Relaxed surfaces of SrV2O6 (Pbcn)

Miller indices refer to the conventional cell with roughly a = 14.6 Å, b = 6.0 Å, c = 5.2 Å. A slab's termination, or an adsorbate's site, needn't be the most stable one. Unless it was free, the lattice is the bulk crystal's, which may come from another functional.

A (010) slab with OH added as an adsorbate (1 H, 49 O, 8 Sr and 16 V atoms, net moment 1 μB), relaxed in r2SCAN with the first 52 atoms held:
74
Lattice="5.0467 0 0 0 14.5291 0 0 0 27.0085" pbc="T T F"
O 0.603 1.796 6.429
O 1.92 12.733 6.429
O 4.411 5.707 6.878
O 3.159 8.822 6.878
O 2.932 3.477 7.264
O 4.638 11.052 7.264
Sr 3.785 0 7.638
V 1.433 2.514 7.64
Sr 1.262 7.265 7.624
V 1.091 12.015 7.64
V 3.915 4.749 8.092
V 3.655 9.78 8.092
O 0.344 3.581 8.484
O 2.179 10.948 8.484
O 1.933 1.247 8.613
O 0.591 13.282 8.613
O 2.599 5.647 8.845
O 4.971 8.882 8.845
O 0.074 5.76 9.443
O 2.45 8.769 9.443
O 4.297 1.378 9.948
O 3.273 13.151 9.948
O 2.866 3.618 10.284
V 1.321 4.809 10.329
V 1.202 9.72 10.329
O 4.704 10.911 10.284
Sr 1.262 0 10.687
Sr 3.785 7.265 10.816
V 3.883 2.46 11.104
V 3.687 12.07 11.104
O 0.324 3.726 11.213
O 2.2 10.803 11.213
O 1.764 5.916 11.463
O 0.759 8.613 11.463
O 2.63 1.609 12.018
O 4.94 12.92 12.018
O 0.106 1.609 12.491
O 2.417 12.92 12.491
O 4.287 5.916 13.045
O 3.283 8.613 13.045
O 2.847 3.726 13.296
O 4.723 10.803 13.296
V 1.359 2.46 13.405
V 1.164 12.07 13.405
Sr 1.262 7.265 13.693
Sr 3.785 0 13.822
O 0.343 3.618 14.225
V 3.844 4.809 14.18
V 3.726 9.72 14.18
O 2.181 10.911 14.225
O 1.774 1.378 14.561
O 0.749 13.151 14.561
O 2.606 5.784 15.052
O 4.96 8.925 15.175
O 2.453 8.763 15.543
O 0.107 5.67 15.683
O 3.158 13.172 15.902
O 4.385 1.179 16.007
O 2.985 3.634 15.977
V 1.47 4.79 16.385
V 1.294 9.676 16.522
O 4.897 10.977 16.488
V 4.053 2.58 16.875
Sr 3.815 7.309 16.93
Sr 1.57 0.292 16.958
O 0.572 3.428 17.175
V 3.649 12.265 17.176
O 2.404 10.758 17.267
O 1.964 5.698 17.63
O 0.863 8.603 17.678
O 0.04 12.942 17.737
O 3.227 2.058 18.176
O 2.625 13.014 18.517
H 1.779 12.551 18.624

A (010) slab with OH added as an adsorbate (1 H, 49 O, 8 Sr and 16 V atoms, net moment 1 μB), relaxed in r2SCAN with the first 52 atoms held:
74
Lattice="5.0467 0 0 0 14.5291 0 0 0 27.0085" pbc="T T F"
O 0.603 1.796 6.429
O 1.92 12.733 6.429
O 4.411 5.707 6.878
O 3.159 8.822 6.878
O 2.932 3.477 7.264
O 4.638 11.052 7.264
Sr 3.785 0 7.638
V 1.433 2.514 7.64
Sr 1.262 7.265 7.624
V 1.091 12.015 7.64
V 3.915 4.749 8.092
V 3.655 9.78 8.092
O 0.344 3.581 8.484
O 2.179 10.948 8.484
O 1.933 1.247 8.613
O 0.591 13.282 8.613
O 2.599 5.647 8.845
O 4.971 8.882 8.845
O 0.074 5.76 9.443
O 2.45 8.769 9.443
O 4.297 1.378 9.948
O 3.273 13.151 9.948
O 2.866 3.618 10.284
V 1.321 4.809 10.329
V 1.202 9.72 10.329
O 4.704 10.911 10.284
Sr 1.262 0 10.687
Sr 3.785 7.265 10.816
V 3.883 2.46 11.104
V 3.687 12.07 11.104
O 0.324 3.726 11.213
O 2.2 10.803 11.213
O 1.764 5.916 11.463
O 0.759 8.613 11.463
O 2.63 1.609 12.018
O 4.94 12.92 12.018
O 0.106 1.609 12.491
O 2.417 12.92 12.491
O 4.287 5.916 13.045
O 3.283 8.613 13.045
O 2.847 3.726 13.296
O 4.723 10.803 13.296
V 1.359 2.46 13.405
V 1.164 12.07 13.405
Sr 1.262 7.265 13.693
Sr 3.785 0 13.822
O 0.343 3.618 14.225
V 3.844 4.809 14.18
V 3.726 9.72 14.18
O 2.181 10.911 14.225
O 1.774 1.378 14.561
O 0.749 13.151 14.561
O 2.523 5.666 15.08
O 5.02 8.811 15.066
O 4.995 5.629 15.612
O 2.513 8.917 15.675
O 3.156 13.271 15.875
O 4.401 1.278 16.055
O 4.707 10.99 16.108
O 2.688 3.414 16.373
V 1.398 4.842 16.419
V 1.112 9.758 16.397
Sr 1.043 14.216 16.781
Sr 3.803 7.24 16.905
V 3.566 12.016 16.905
V 3.975 2.532 17.062
O 2.083 11.123 17.243
O 0.217 3.576 17.332
O 1.793 5.851 17.633
O 0.657 8.82 17.634
O 4.29 12.834 18.177
O 2.792 0.534 18.498
H 3.455 14.322 18.574
O 3.588 1.723 18.664

A (010) slab with OH added as an adsorbate (1 H, 49 O, 8 Sr and 16 V atoms, net moment 1 μB), relaxed in r2SCAN with the first 52 atoms held:
74
Lattice="5.0467 0 0 0 14.5291 0 0 0 27.0085" pbc="T T F"
O 0.603 1.796 6.429
O 1.92 12.733 6.429
O 4.411 5.707 6.878
O 3.159 8.822 6.878
O 2.932 3.477 7.264
O 4.638 11.052 7.264
Sr 3.785 0 7.638
V 1.433 2.514 7.64
Sr 1.262 7.265 7.624
V 1.091 12.015 7.64
V 3.915 4.749 8.092
V 3.655 9.78 8.092
O 0.344 3.581 8.484
O 2.179 10.948 8.484
O 1.933 1.247 8.613
O 0.591 13.282 8.613
O 2.599 5.647 8.845
O 4.971 8.882 8.845
O 0.074 5.76 9.443
O 2.45 8.769 9.443
O 4.297 1.378 9.948
O 3.273 13.151 9.948
O 2.866 3.618 10.284
V 1.321 4.809 10.329
V 1.202 9.72 10.329
O 4.704 10.911 10.284
Sr 1.262 0 10.687
Sr 3.785 7.265 10.816
V 3.883 2.46 11.104
V 3.687 12.07 11.104
O 0.324 3.726 11.213
O 2.2 10.803 11.213
O 1.764 5.916 11.463
O 0.759 8.613 11.463
O 2.63 1.609 12.018
O 4.94 12.92 12.018
O 0.106 1.609 12.491
O 2.417 12.92 12.491
O 4.287 5.916 13.045
O 3.283 8.613 13.045
O 2.847 3.726 13.296
O 4.723 10.803 13.296
V 1.359 2.46 13.405
V 1.164 12.07 13.405
Sr 1.262 7.265 13.693
Sr 3.785 0 13.822
O 0.343 3.618 14.225
V 3.844 4.809 14.18
V 3.726 9.72 14.18
O 2.181 10.911 14.225
O 1.774 1.378 14.561
O 0.749 13.151 14.561
O 0.011 8.789 15.036
O 2.587 5.761 15.063
O 2.595 8.935 15.631
O 0.07 5.643 15.686
O 4.403 1.233 15.937
O 2.932 3.61 16.014
O 4.655 11.02 16.043
O 3.142 13.299 16.015
V 1.093 9.732 16.337
V 1.431 4.792 16.397
Sr 1.457 0.32 16.836
V 4.012 2.566 16.882
Sr 3.802 7.342 16.89
V 3.62 12.003 16.944
O 0.514 3.426 17.214
O 2.162 11.181 17.375
O 1.91 5.724 17.628
O 0.663 8.83 17.628
O 3.176 1.918 18.135
O 4.629 13.035 18.117
H 0.763 11.523 18.363
O 4.913 11.747 18.742

A (010) slab with OH added as an adsorbate (1 H, 49 O, 8 Sr and 16 V atoms, net moment 1 μB), relaxed in r2SCAN with the first 52 atoms held:
74
Lattice="5.0467 0 0 0 14.5291 0 0 0 27.0085" pbc="T T F"
O 0.603 1.796 6.429
O 1.92 12.733 6.429
O 4.411 5.707 6.878
O 3.159 8.822 6.878
O 2.932 3.477 7.264
O 4.638 11.052 7.264
Sr 3.785 0 7.638
V 1.433 2.514 7.64
Sr 1.262 7.265 7.624
V 1.091 12.015 7.64
V 3.915 4.749 8.092
V 3.655 9.78 8.092
O 0.344 3.581 8.484
O 2.179 10.948 8.484
O 1.933 1.247 8.613
O 0.591 13.282 8.613
O 2.599 5.647 8.845
O 4.971 8.882 8.845
O 0.074 5.76 9.443
O 2.45 8.769 9.443
O 4.297 1.378 9.948
O 3.273 13.151 9.948
O 2.866 3.618 10.284
V 1.321 4.809 10.329
V 1.202 9.72 10.329
O 4.704 10.911 10.284
Sr 1.262 0 10.687
Sr 3.785 7.265 10.816
V 3.883 2.46 11.104
V 3.687 12.07 11.104
O 0.324 3.726 11.213
O 2.2 10.803 11.213
O 1.764 5.916 11.463
O 0.759 8.613 11.463
O 2.63 1.609 12.018
O 4.94 12.92 12.018
O 0.106 1.609 12.491
O 2.417 12.92 12.491
O 4.287 5.916 13.045
O 3.283 8.613 13.045
O 2.847 3.726 13.296
O 4.723 10.803 13.296
V 1.359 2.46 13.405
V 1.164 12.07 13.405
Sr 1.262 7.265 13.693
Sr 3.785 0 13.822
O 0.343 3.618 14.225
V 3.844 4.809 14.18
V 3.726 9.72 14.18
O 2.181 10.911 14.225
O 1.774 1.378 14.561
O 0.749 13.151 14.561
O 2.595 5.758 15.063
O 4.989 8.76 15.072
O 2.482 8.891 15.615
O 0.069 5.661 15.682
O 4.448 1.213 15.9
O 2.866 3.571 16.026
O 4.723 10.933 15.992
O 3.159 13.172 15.987
V 1.386 4.747 16.42
V 1.122 9.706 16.361
Sr 1.224 14.416 16.844
V 3.956 2.499 16.864
Sr 3.743 7.313 16.957
V 3.686 11.917 16.977
O 0.405 3.471 17.233
O 1.958 11.133 17.196
O 1.898 5.687 17.642
O 0.751 8.717 17.586
O 3.154 1.801 18.101
O 4.574 12.715 18.103
O 3.466 10.043 18.222
H 3.006 10.268 19.043

A (010) slab (48 O, 8 Sr and 16 V atoms), relaxed in r2SCAN with the first 52 atoms held:
72
Lattice="5.0467 0 0 0 14.5291 0 0 0 27.0085" pbc="T T F"
O 0.603 1.796 6.429
O 1.92 12.733 6.429
O 4.411 5.707 6.878
O 3.159 8.822 6.878
O 2.932 3.477 7.264
O 4.638 11.052 7.264
Sr 3.785 0 7.638
V 1.433 2.514 7.64
Sr 1.262 7.265 7.624
V 1.091 12.015 7.64
V 3.915 4.749 8.092
V 3.655 9.78 8.092
O 0.344 3.581 8.484
O 2.179 10.948 8.484
O 1.933 1.247 8.613
O 0.591 13.282 8.613
O 2.599 5.647 8.845
O 4.971 8.882 8.845
O 0.074 5.76 9.443
O 2.45 8.769 9.443
O 4.297 1.378 9.948
O 3.273 13.151 9.948
O 2.866 3.618 10.284
V 1.321 4.809 10.329
V 1.202 9.72 10.329
O 4.704 10.911 10.284
Sr 1.262 0 10.687
Sr 3.785 7.265 10.816
V 3.883 2.46 11.104
V 3.687 12.07 11.104
O 0.324 3.726 11.213
O 2.2 10.803 11.213
O 1.764 5.916 11.463
O 0.759 8.613 11.463
O 2.63 1.609 12.018
O 4.94 12.92 12.018
O 0.106 1.609 12.491
O 2.417 12.92 12.491
O 4.287 5.916 13.045
O 3.283 8.613 13.045
O 2.847 3.726 13.296
O 4.723 10.803 13.296
V 1.359 2.46 13.405
V 1.164 12.07 13.405
Sr 1.262 7.265 13.693
Sr 3.785 0 13.822
O 0.343 3.618 14.225
V 3.844 4.809 14.18
V 3.726 9.72 14.18
O 2.181 10.911 14.225
O 1.774 1.378 14.561
O 0.749 13.151 14.561
O 2.598 5.761 15.066
O 4.973 8.772 15.067
O 0.076 5.647 15.662
O 2.45 8.883 15.664
O 4.455 1.247 15.897
O 3.113 13.279 15.889
O 2.865 3.581 16.027
O 4.712 10.954 16.025
V 1.39 4.747 16.418
V 1.137 9.785 16.419
V 3.953 2.513 16.871
Sr 3.788 7.265 16.883
V 3.622 12.02 16.868
Sr 1.26 14.528 16.873
O 0.405 3.478 17.248
O 2.125 11.053 17.25
O 1.888 5.706 17.63
O 0.637 8.829 17.632
O 3.122 1.793 18.081
O 4.455 12.751 18.071

A (010) slab (48 O, 8 Sr and 16 V atoms), relaxed in HSE06+D4 with the first 52 atoms held:
72
Lattice="5.0467 0 0 0 14.5291 0 0 0 27.0085" pbc="T T F"
O 0.603 1.796 6.429
O 1.92 12.733 6.429
O 4.411 5.707 6.878
O 3.159 8.822 6.878
O 2.932 3.477 7.264
O 4.638 11.052 7.264
Sr 3.785 0 7.638
V 1.433 2.514 7.64
Sr 1.262 7.265 7.624
V 1.091 12.015 7.64
V 3.915 4.749 8.092
V 3.655 9.78 8.092
O 0.344 3.581 8.484
O 2.179 10.948 8.484
O 1.933 1.247 8.613
O 0.591 13.282 8.613
O 2.599 5.647 8.845
O 4.971 8.882 8.845
O 0.074 5.76 9.443
O 2.45 8.769 9.443
O 4.297 1.378 9.948
O 3.273 13.151 9.948
O 2.866 3.618 10.284
V 1.321 4.809 10.329
V 1.202 9.72 10.329
O 4.704 10.911 10.284
Sr 1.262 0 10.687
Sr 3.785 7.265 10.816
V 3.883 2.46 11.104
V 3.687 12.07 11.104
O 0.324 3.726 11.213
O 2.2 10.803 11.213
O 1.764 5.916 11.463
O 0.759 8.613 11.463
O 2.63 1.609 12.018
O 4.94 12.92 12.018
O 0.106 1.609 12.491
O 2.417 12.92 12.491
O 4.287 5.916 13.045
O 3.283 8.613 13.045
O 2.847 3.726 13.296
O 4.723 10.803 13.296
V 1.359 2.46 13.405
V 1.164 12.07 13.405
Sr 1.262 7.265 13.693
Sr 3.785 0 13.822
O 0.343 3.618 14.225
V 3.844 4.809 14.18
V 3.726 9.72 14.18
O 2.181 10.911 14.225
O 1.774 1.378 14.561
O 0.749 13.151 14.561
O 2.605 5.763 15.041
O 4.965 8.766 15.041
O 0.089 5.648 15.64
O 2.435 8.881 15.64
O 4.445 1.252 15.907
O 3.125 13.277 15.907
O 2.896 3.607 16.014
O 4.674 10.922 16.014
V 1.407 4.761 16.383
V 1.116 9.768 16.383
Sr 1.262 0 16.797
Sr 3.785 7.265 16.826
V 3.988 2.548 16.85
V 3.582 11.981 16.85
O 0.444 3.495 17.197
O 2.079 11.034 17.197
O 1.893 5.708 17.582
O 0.63 8.821 17.582
O 3.207 1.894 18.097
O 4.363 12.636 18.097

A (010) slab with OH added as an adsorbate (1 H, 49 O, 8 Sr and 16 V atoms, net moment 1 μB), relaxed in HSE06+D4 with the first 52 atoms held:
74
Lattice="5.0467 0 0 0 14.5291 0 0 0 27.0085" pbc="T T F"
O 0.603 1.796 6.429
O 1.92 12.733 6.429
O 4.411 5.707 6.878
O 3.159 8.822 6.878
O 2.932 3.477 7.264
O 4.638 11.052 7.264
Sr 3.785 0 7.638
V 1.433 2.514 7.64
Sr 1.262 7.265 7.624
V 1.091 12.015 7.64
V 3.915 4.749 8.092
V 3.655 9.78 8.092
O 0.344 3.581 8.484
O 2.179 10.948 8.484
O 1.933 1.247 8.613
O 0.591 13.282 8.613
O 2.599 5.647 8.845
O 4.971 8.882 8.845
O 0.074 5.76 9.443
O 2.45 8.769 9.443
O 4.297 1.378 9.948
O 3.273 13.151 9.948
O 2.866 3.618 10.284
V 1.321 4.809 10.329
V 1.202 9.72 10.329
O 4.704 10.911 10.284
Sr 1.262 0 10.687
Sr 3.785 7.265 10.816
V 3.883 2.46 11.104
V 3.687 12.07 11.104
O 0.324 3.726 11.213
O 2.2 10.803 11.213
O 1.764 5.916 11.463
O 0.759 8.613 11.463
O 2.63 1.609 12.018
O 4.94 12.92 12.018
O 0.106 1.609 12.491
O 2.417 12.92 12.491
O 4.287 5.916 13.045
O 3.283 8.613 13.045
O 2.847 3.726 13.296
O 4.723 10.803 13.296
V 1.359 2.46 13.405
V 1.164 12.07 13.405
Sr 1.262 7.265 13.693
Sr 3.785 0 13.822
O 0.343 3.618 14.225
V 3.844 4.809 14.18
V 3.726 9.72 14.18
O 2.181 10.911 14.225
O 1.774 1.378 14.561
O 0.749 13.151 14.561
O 2.615 5.781 15.031
O 4.956 8.942 15.158
O 2.456 8.77 15.534
O 0.12 5.673 15.657
O 3.159 13.186 15.903
O 4.398 1.21 15.984
O 2.987 3.648 15.965
V 1.469 4.792 16.357
V 1.299 9.684 16.494
O 4.878 10.986 16.488
V 4.057 2.595 16.844
Sr 1.545 0.279 16.936
Sr 3.826 7.304 16.874
O 0.563 3.456 17.142
O 2.375 10.77 17.227
V 3.631 12.283 17.164
O 1.959 5.695 17.581
O 0.86 8.631 17.638
O 0 12.945 17.718
O 3.249 2.072 18.134
O 2.592 13.015 18.489
H 1.756 12.542 18.598
